Relaxed structures: amorphous As30Ge20Sb20Te30

A learned potential made each cell by melting and quenching, and DFT then relaxed it at 0 K.

A cell of the glass, with its volume free (As30Ge20Sb20Te30), relaxed in r2SCAN+rVV10:
100
Lattice="14.4608 0 0 0 14.4608 0 0 0 14.4608" pbc="T T T"
Ge 7.478 12.735 0.033
Sb 10.472 3.384 0.142
Ge 11.253 12.289 0.347
Ge 6.361 5.189 0.378
Ge 2.225 11.032 0.574
Te 3.277 13.432 0.57
Ge 13.653 0.223 0.655
Sb 9.389 8.418 0.832
As 5.953 11.148 1.24
Sb 5.098 7.338 1.26
Ge 13.984 9.126 1.377
Te 7.51 0.429 1.542
Te 11.239 0.08 1.699
As 0.077 11.482 1.715
Te 8.264 4.194 1.837
As 1.532 7.788 1.794
Ge 7.021 9.052 1.882
Te 12.074 5.845 2.135
Te 1.159 1.272 2.161
As 3.256 9.579 2.225
Te 10.42 10.636 2.251
As 6.127 12.448 3.341
Sb 12.49 8.318 3.435
Sb 3.574 13.267 3.424
Te 4.489 3.136 3.662
Sb 2.075 4.775 3.656
As 14.439 3.048 3.753
Ge 6.235 5.338 3.865
As 2.233 10.956 4
Ge 6.758 8.92 4.326
Te 10.759 2.402 4.377
Te 0.528 7.738 4.794
Ge 10.995 4.969 5.026
As 4.992 7.337 5.045
Te 9.152 8.245 5.078
Te 9.636 12.795 5.312
As 6.217 11.067 5.382
Te 13.885 14.041 5.389
Sb 8.086 1.492 5.484
As 7.417 4.127 5.815
Ge 11.407 0.241 5.918
As 0.453 1.923 5.966
Sb 3.755 10.197 6.073
As 13.18 4.957 6.243
Te 5.641 0.087 6.4
Te 2.339 5.127 6.44
Te 12.713 10.615 6.4
Sb 3.713 2.54 6.486
Ge 9.375 5.159 6.904
Ge 13.867 8.346 7.048
Te 2.583 12.773 7.013
Ge 6.072 6.946 7.226
As 8.506 7.414 7.461
As 13.151 2.868 7.559
As 5.752 4.438 7.569
As 12.215 6.645 7.789
Ge 9.785 12.459 7.945
As 11.056 0.171 8.36
Sb 8.668 1.328 8.377
As 11.034 10.321 8.433
Te 1.368 8.793 8.711
Sb 0.445 11.481 8.811
Sb 4.543 13.602 8.943
Ge 9.397 3.84 8.987
As 7.46 12.154 8.953
Sb 0.626 4.025 9.205
Te 5.18 8.345 9.26
Te 3.665 1.901 9.526
As 7.123 4.543 9.625
Sb 0.249 0.175 9.795
Sb 13.283 6.089 10.149
Ge 7.188 9.873 10.13
Te 3.294 5.466 10.292
Te 12.356 11.119 10.591
As 6.089 2.541 10.698
Sb 11.434 3.957 10.811
Te 9.392 8.573 10.837
As 8.139 13.564 10.792
Te 1.914 12.639 11.022
Te 12.405 13.971 11.405
Sb 1.103 2.296 11.56
Ge 4.944 4.369 11.918
Te 7.165 5.771 12.434
As 0.803 8.309 12.414
Sb 6.009 13.604 12.382
As 6.328 10.334 12.476
Te 9.615 1.583 12.557
As 2.566 10.052 12.8
As 10.608 5.482 12.912
Sb 4.711 8.186 12.871
Te 13.118 1.927 13.106
Ge 8.703 9.83 13.066
As 9.508 12.188 13.056
Sb 6.953 1.686 13.484
As 13.109 8.717 13.581
Te 0.438 4.855 13.925
As 2.045 6.925 13.98
As 13.65 12.362 14.045
Ge 12.69 6.301 14.054
Te 4.246 3.633 14.384

A cell of the glass, with its volume free (As30Ge20Sb20Te30), relaxed in r2SCAN+rVV10:
100
Lattice="14.4537 0 0 0 14.4537 0 0 0 14.4537" pbc="T T T"
Ge 12.818 8.045 0.266
As 1.876 8.902 0.421
As 9.04 9.525 0.44
As 14.175 10.085 0.432
Sb 1.471 3.267 0.696
Te 9.325 3.836 0.869
Te 5.357 10.324 0.91
Te 2.162 0.559 1.122
Te 4.319 3.359 1.226
As 14.182 6.148 1.267
As 12.883 1.744 1.531
Ge 14.206 14.121 1.517
As 10.75 7.995 1.607
As 2.885 10.762 1.674
Te 6.863 6.707 1.782
Te 9.819 13.259 2.181
As 1.574 7.366 2.323
Ge 13.772 10.399 2.85
Te 6.468 13.107 2.878
Ge 6.866 9.195 2.999
Ge 11.368 0.679 3.12
As 12.818 5.233 3.151
Ge 8.81 5.389 3.241
Sb 4.52 5.73 3.359
Sb 11.181 9.981 3.416
As 0.085 12.699 3.518
As 3.898 13.476 3.538
Sb 6.855 1.399 3.692
Ge 2.907 9.984 4.013
Sb 0.3 3.515 4.087
As 0.707 8.821 4.156
Te 10.319 2.655 4.42
Te 6.685 4.511 4.822
Te 4.874 8.338 4.766
Te 12.627 13.736 4.957
As 4.586 0.869 5.071
Te 2.044 5.442 5.327
Sb 13.175 6.683 5.417
As 3.332 11.938 5.424
As 11.296 8.57 5.714
Sb 6.047 11.507 5.682
Sb 8.581 0.696 5.95
Te 9.274 11.556 6.012
Te 1.45 0.559 6.326
Sb 13.67 2.314 6.626
Te 11.186 5.005 6.669
Te 0.153 11.367 6.687
As 5.952 14.023 6.708
Ge 12.893 9.661 7.359
As 4.311 2.991 7.525
Ge 2.549 4.658 7.801
Te 2.245 8.803 7.811
Te 8.278 2.844 7.881
Sb 5.642 10.183 8.201
Ge 9.231 10.546 8.349
As 14.139 7.751 8.404
As 3.572 11.802 8.646
Sb 2.801 1.15 8.741
Te 0.269 3.874 8.727
Sb 8.727 7.868 8.667
Sb 11.473 6.744 8.908
As 4.879 13.893 8.957
Te 10.929 0.591 9.119
Ge 3.067 6.703 9.129
As 11.506 10.681 9.354
As 7.411 11.846 9.368
Sb 5.824 3.543 9.618
Te 5.541 6.324 9.885
Te 0.127 14.186 9.904
Sb 8.233 0.916 10.01
Sb 11.604 4.172 10.266
Sb 12.128 13.033 10.624
Ge 14.372 8.273 10.843
Ge 3.308 11.18 11.042
As 9.196 4.846 11.231
As 8.678 8.707 11.184
Te 1.788 6.544 11.409
As 4.859 9.274 11.386
Ge 6.968 10.563 11.406
Te 0.75 10.632 11.491
Ge 11.006 9.528 11.592
Te 4.165 2.232 11.961
As 9.093 2.562 11.99
Te 1.426 3.084 12.248
As 12.367 7.545 12.231
Ge 0.976 0.046 12.523
As 9.476 12.527 12.552
Te 12.938 4.329 12.747
Te 3.399 13.121 12.743
Sb 5.324 4.525 13.302
Ge 10.153 5.751 13.435
Sb 7.89 7.528 13.458
As 7.384 11.682 13.482
Sb 11.734 1.231 13.567
Ge 5.038 8.129 13.636
Ge 7.417 2.828 13.741
As 10.81 10.82 13.694
Te 6.814 0.258 13.845
Te 13.191 13.062 13.78
Ge 9.448 14.302 14.26

A cell of the glass, with its volume free (As30Ge20Sb20Te30), relaxed in r2SCAN+rVV10:
100
Lattice="14.4967 0 0 0 14.4967 0 0 0 14.4967" pbc="T T T"
Ge 13.162 0.868 0.29
As 10.195 6.142 0.497
As 11.522 9.669 0.56
As 10.405 11.922 0.661
Te 3.497 11.055 0.783
Sb 14.098 4.566 0.859
Te 4.702 6.962 0.933
Sb 6.807 0.04 1.022
Te 3.709 2.97 0.99
Te 14.485 12.191 0.952
Ge 3.03 13.724 0.995
Ge 7.243 6.977 1.165
As 7.401 11.976 1.168
As 8.385 4.81 1.611
Ge 10.301 8.102 2.044
Te 0.708 8.16 2.148
Te 9.712 0.624 2.583
As 13.755 1.351 2.611
Sb 13.266 10.095 2.562
Ge 11.067 12.89 2.89
Te 7.917 8.634 3.065
Te 4.976 14.288 3.189
Sb 5.972 11.597 3.402
Te 0.511 4.678 3.684
Sb 13.671 13.419 3.668
Ge 11.648 1.84 3.841
Sb 2.096 2.328 3.788
Te 11.723 7.842 4.247
Sb 3.047 9.058 4.339
Te 11.448 4.408 4.392
Te 4.547 3.377 4.804
Te 8.7 4.642 5.011
As 4.129 6.59 4.958
As 10.138 11.875 5.035
As 9.968 9.391 5.558
Sb 7.591 12.314 5.809
Te 12.559 0.537 5.962
Te 7.545 0.628 5.965
As 1.963 5.962 6.017
As 1.131 8.322 6.141
Te 2.453 13.58 6.06
As 1.394 1.532 6.284
Te 4.351 10.758 6.325
Te 13.487 11.033 6.352
As 7.335 8.419 6.623
Ge 11.411 12.749 7.044
Ge 5.22 7.178 7.089
Ge 8.36 6.163 7.164
Sb 3.674 2.465 7.339
Sb 11.914 9.009 7.477
Te 13.421 5.923 7.555
Ge 2.567 9.539 7.78
As 0.113 3.568 7.979
As 10.145 2.709 8.207
As 2.33 4.671 8.232
Te 6.245 5.009 8.198
Sb 0.666 13.292 8.237
Ge 8.353 0.96 8.45
As 7.89 9.636 8.689
As 10.144 6.338 8.867
As 4.047 8.076 9.065
As 11.872 1.267 9.158
As 1.502 11.06 9.416
As 9.117 13.289 9.407
Te 5.192 12.333 9.544
As 11.704 10.557 9.689
Sb 0.215 7.052 9.825
Ge 5.732 9.747 9.869
As 2.154 0.205 10.08
Te 6.455 1.697 10.075
Ge 14.036 9.664 10.121
Te 9.471 4.214 10.243
Ge 8.882 7.977 10.221
Sb 13.441 2.984 10.474
Ge 10.782 14.404 10.856
Ge 0.133 0.674 11.408
Sb 3.096 12.565 11.446
Sb 7.382 13.793 11.408
Te 12.555 6.449 11.507
As 10.569 9.268 11.51
Sb 12.94 12.983 11.524
As 4.187 5.058 11.63
As 7.391 6.877 11.905
Sb 3.165 7.569 11.877
Sb 1.623 4.446 11.983
Te 8.649 10.984 12.177
Sb 5.801 9.022 12.443
Te 0.356 9.945 12.588
Te 9.488 0.773 12.942
Te 4.595 0.012 13.31
As 0.92 0.634 13.74
Sb 13.773 7.608 13.849
As 8.674 7.8 13.826
Ge 5.593 11.718 13.807
Te 7.4 3.796 13.869
As 1.609 6.319 13.858
Te 12.034 3.045 13.972
Ge 4.943 4.77 13.99
Ge 1.465 2.98 14.178
Ge 12.363 13.128 14.156

A cell of the glass, with its volume free (As30Ge20Sb20Te30), relaxed in r2SCAN+rVV10:
100
Lattice="14.5727 0 0 0 14.5727 0 0 0 14.5727" pbc="T T T"
Ge 10.556 0.038 0.154
Te 5.731 11.591 0.164
Te 5.351 7.638 0.443
Te 7.569 4.012 0.526
As 5.169 0.95 0.768
Ge 1.218 1.612 1.022
As 3.396 4.676 1.026
Te 0.221 7.494 1.078
As 11.906 4.871 1.442
Sb 0.522 12.08 1.371
Ge 12.191 7.325 1.649
Te 13.923 0.02 1.796
Ge 6.963 6.147 1.82
As 9.036 7.445 1.822
Ge 9.253 11.196 1.839
As 1.175 3.923 1.918
Ge 5.971 9.707 1.905
Ge 3.144 0.476 2.023
Te 11.865 11.136 2.231
As 3.039 12.611 2.178
Ge 6.182 2.583 2.271
As 10.535 14.496 2.658
As 9.727 2.243 2.804
As 8.152 9.364 3.05
As 4.367 3.933 3.179
Te 8.296 13.213 3.218
As 13.134 3.97 3.366
Ge 12.2 8.894 3.675
As 5.72 5.861 3.888
Te 4.26 9.577 3.916
Te 0.238 9.255 4.133
Sb 7.656 1.825 4.394
Sb 1.413 6.464 4.39
Te 3.127 0.919 4.63
Te 9.842 5.765 4.615
As 2.414 12.908 4.602
Ge 11.339 2.771 4.659
As 13.381 5.922 4.855
Sb 4.935 12.041 5.082
Te 12.922 0.726 5.406
Sb 7.45 4.547 5.458
As 10.621 9.572 5.528
Sb 11.818 11.926 5.629
Sb 0.536 2.426 5.908
Sb 14.479 10.983 6.63
As 12.694 4.386 6.775
Te 2.273 5.585 6.839
Te 9.959 1.795 6.902
Te 7.485 8.976 6.943
Ge 10.921 6.124 7.027
Sb 4.949 7.499 7.05
As 3.123 9.508 7.259
Ge 11.49 8.515 7.61
As 4.849 11.264 7.66
Sb 8.185 12.511 7.787
Te 5.698 3.151 7.899
As 13.917 8.689 7.946
Te 10.938 12.287 8.303
As 3.75 13.424 8.283
Te 1.037 1.418 8.361
Te 8.973 5.542 8.612
Ge 8.114 2.381 8.69
Te 14.459 12.41 9.296
As 7.743 0.071 9.421
Sb 13.64 4.055 9.352
Ge 8.024 9.148 9.449
As 5.391 6.346 9.49
As 11.832 2.011 9.618
Ge 2.466 9.073 9.577
As 10.459 9.1 9.814
Ge 5.318 14.508 9.904
Sb 2.718 6.449 10.036
Ge 0.166 9.915 9.995
Sb 4.087 2.313 10.058
Te 7.449 11.528 10.312
Ge 10.138 6.794 10.602
Sb 2.613 12.928 10.743
Sb 9.645 3.049 10.867
As 6.536 7.936 11.025
Te 12.584 5.997 11.176
Sb 3.999 10.42 11.231
Ge 9.229 0.428 11.4
As 11.313 13.631 11.405
As 12.832 0.995 11.72
Te 5.617 3.553 12.121
As 8.202 6.422 12.13
Te 4.972 13.826 12.38
As 14.43 9.859 12.503
Te 2.675 6.699 12.822
Te 1.787 1.831 13.049
Te 0.45 12.406 13.11
Sb 2.349 9.466 13.379
As 11.415 12.648 13.613
Te 8.041 0.04 13.717
Te 11.645 2.269 13.733
Sb 8.641 11.636 13.773
Sb 8.657 8.417 13.905
Te 11.494 8.414 13.914
Ge 4.043 2.758 14.072
Sb 14.226 4.958 14.512

A cell of the glass, with its volume free (As30Ge20Sb20Te30), relaxed in r2SCAN+rVV10:
100
Lattice="14.5746 0 0 0 14.5746 0 0 0 14.5746" pbc="T T T"
Ge 13.041 1.261 0.116
Te 9.638 11.034 0.239
As 13.374 11.895 0.347
Sb 1.29 7.469 0.379
Ge 12.199 5.429 0.599
Ge 3.162 10.399 0.709
Te 7.25 4.645 0.918
Te 4.573 1.608 1.578
Te 0.088 2.678 1.757
Sb 7.65 1.819 1.947
Sb 4.738 4.468 1.996
Te 4.956 12.13 2.041
Ge 0.041 13.275 2.043
Ge 10.998 14.089 2.199
Sb 9.219 7.848 2.274
Te 10.749 2.199 2.362
Te 4.609 7.932 2.492
Te 0.834 5.932 2.824
Te 1.067 10.786 2.813
Te 8.524 13.509 2.998
Te 11.825 8.492 3.156
Ge 12.191 5.812 3.288
Te 9.461 5.425 3.633
Ge 5.675 10.006 3.637
As 12.658 13.075 3.676
Ge 3.066 12.012 3.953
Te 8.107 9.782 4.411
As 7.463 2.656 4.488
Sb 2.242 7.668 4.521
As 13.369 0.67 4.637
Te 3.177 3.114 4.749
As 2.346 14.154 4.888
Sb 11.172 2.082 5.174
Sb 8.747 0.443 5.423
As 4.234 10.518 5.548
Ge 5.401 2.096 5.744
Ge 3.387 5.506 5.818
Te 14.526 3.753 6.004
Te 14.131 8 6.136
Sb 12.545 5.625 6.349
Ge 4.305 14.495 6.425
As 5.714 5.953 6.631
Sb 8.083 11.653 6.647
Te 1.012 12.654 6.601
Ge 5.448 12.277 6.747
Ge 13.472 14.24 6.876
As 11.514 12.786 7.078
Sb 8.876 3.575 7.539
As 2.924 8.87 7.85
Sb 5.943 3.551 7.965
As 6.953 9.677 8.126
Te 2.313 5.143 8.241
As 10.235 14.57 8.194
Te 13.33 1.751 8.497
Sb 8.274 6.185 8.531
Ge 4.357 6.911 8.488
As 10.214 8.08 8.524
Te 3.111 0.684 8.59
Sb 0.639 7.78 8.822
Ge 11.617 10.958 8.849
Te 14.334 10.69 9.091
As 5.537 11.471 9.11
As 8.433 13.222 9.181
Te 12.653 5.266 9.322
As 6.935 0.591 9.391
As 3.294 10.557 9.559
As 8.706 9.559 9.855
As 11.491 0.727 10.157
Sb 10.012 3.03 10.17
As 11.073 6.999 10.609
Sb 4.813 14.132 10.694
As 5.235 6.978 10.794
As 8.905 5.74 11.12
As 11.563 12.133 11.126
As 7.844 1.912 11.224
Ge 7.546 7.805 11.208
Ge 3.848 8.948 11.333
As 9.12 12.35 11.42
Sb 2.549 5.432 11.631
As 11.835 9.71 11.718
Ge 14.334 9.967 11.665
Te 4 2.061 11.884
As 1.666 7.958 11.914
Sb 14.431 4.47 12.245
Te 14.547 0.925 12.408
Sb 9.114 0.135 12.737
Sb 0.016 12.533 12.66
Te 5.282 10.34 13.069
Te 2.691 12.546 13.459
As 13.716 6.697 13.612
Te 6.56 13.85 13.581
Te 11.523 3.32 13.669
Te 7.056 8.317 13.742
Ge 6.059 1.961 13.754
Ge 2.364 1.097 13.891
As 1.408 3.513 14.237
Te 10.151 6.905 14.209
As 2.962 5.408 14.333
Sb 11.902 9.302 14.368
As 11.291 13.141 14.502

A cell of the glass, with its volume free (As30Ge20Sb20Te30), relaxed in r2SCAN+rVV10:
100
Lattice="14.4648 0 0 0 14.4648 0 0 0 14.4648" pbc="T T T"
Ge 11.641 5.524 0.101
Ge 4.069 11.148 0.342
As 10.743 3.252 0.403
Ge 8.151 12.247 0.502
As 2.551 13.102 0.589
As 13.985 5.751 0.681
Ge 6.165 1.37 0.817
Te 3.293 8.631 0.795
Te 8.607 0.306 0.974
Te 2.885 4.768 1.142
Ge 0.713 1.872 1.372
Te 10.323 11.092 1.401
Sb 5.599 5.196 1.739
Te 13.528 14.251 1.814
Te 10.517 7.028 1.891
Te 6.068 11.568 1.982
Ge 13.896 3.835 2.217
Sb 1.085 12.006 2.595
As 11.638 2.972 2.681
Ge 2.653 2.598 2.799
As 4.932 1.468 2.986
Ge 4.368 8.528 3.183
Ge 10.967 5.15 3.633
Te 6.973 8.155 3.605
Te 0.182 8.641 3.616
As 8.111 3.24 3.655
As 5.692 3.63 3.932
As 0.525 4.917 4.143
Sb 6.891 14.094 4.115
Te 3.613 10.838 4.172
Te 2.087 13.906 4.452
As 3.361 6.827 4.597
Te 8.706 11.804 4.692
Te 12.905 11.949 4.787
Te 10.636 9.009 4.979
Sb 10.797 13.819 5.024
As 9.011 5.102 5.099
Ge 1.263 2.777 5.174
As 12.894 5.61 5.187
As 8.464 1.466 5.343
Ge 13.009 8.085 5.519
Ge 2.111 8.876 5.563
Sb 5.74 6.578 5.786
Te 13.184 1.548 5.963
Sb 0.142 13.556 6.494
Sb 6.438 9.282 6.555
Sb 5.617 13.67 6.682
As 10.061 3.666 6.852
Te 6.601 1.807 7.167
Sb 9.141 8.026 7.24
Ge 12.24 4.747 7.389
Sb 7.985 12.127 7.527
Te 2.687 0.967 7.597
Ge 1.545 3.405 7.788
As 13.73 8.597 7.804
Te 2.53 11.325 7.828
Te 10.265 13.911 7.79
Ge 12.326 10.891 7.928
As 2.388 7.161 8.187
As 13.582 2.863 8.341
As 4.314 5.538 8.438
As 8.377 4.049 8.636
Te 11.895 6.965 8.75
Te 10.071 9.933 9.087
Te 5.725 9.24 9.446
Ge 3.043 9.264 9.356
Sb 3.463 13.452 9.564
As 8.372 6.309 9.763
As 2.647 4.242 9.885
As 1.075 6.15 10.011
Ge 5.918 6.603 10.039
Sb 10.062 2.617 10.093
Sb 13.44 14.318 10.182
Te 5.924 2.817 10.422
Te 13.483 11.511 10.376
Te 8.368 13.184 10.764
Sb 1.617 0.167 11.449
Sb 12.63 4.223 11.351
As 14.359 8.626 11.739
As 2.229 9.494 11.67
Sb 8.009 1.44 11.783
Sb 8.884 5.227 12.176
As 1.849 7.119 12.201
Te 8.72 9.253 12.181
As 11.825 0.126 12.341
As 11.305 6.351 12.313
Te 4.959 11.163 12.355
Te 5.136 6.71 12.528
Ge 7.521 11.562 12.659
Sb 4.528 3.355 12.857
As 0.373 4.704 13.065
As 1.137 12.526 13.057
Ge 12.427 2.336 13.226
Te 4.769 0.45 13.286
Sb 11.767 11.138 13.34
As 0.42 2.293 13.448
Ge 13.326 13.275 13.796
Sb 7.603 7.334 13.897
Te 13.776 9.332 14.198
As 6.711 3.582 14.402
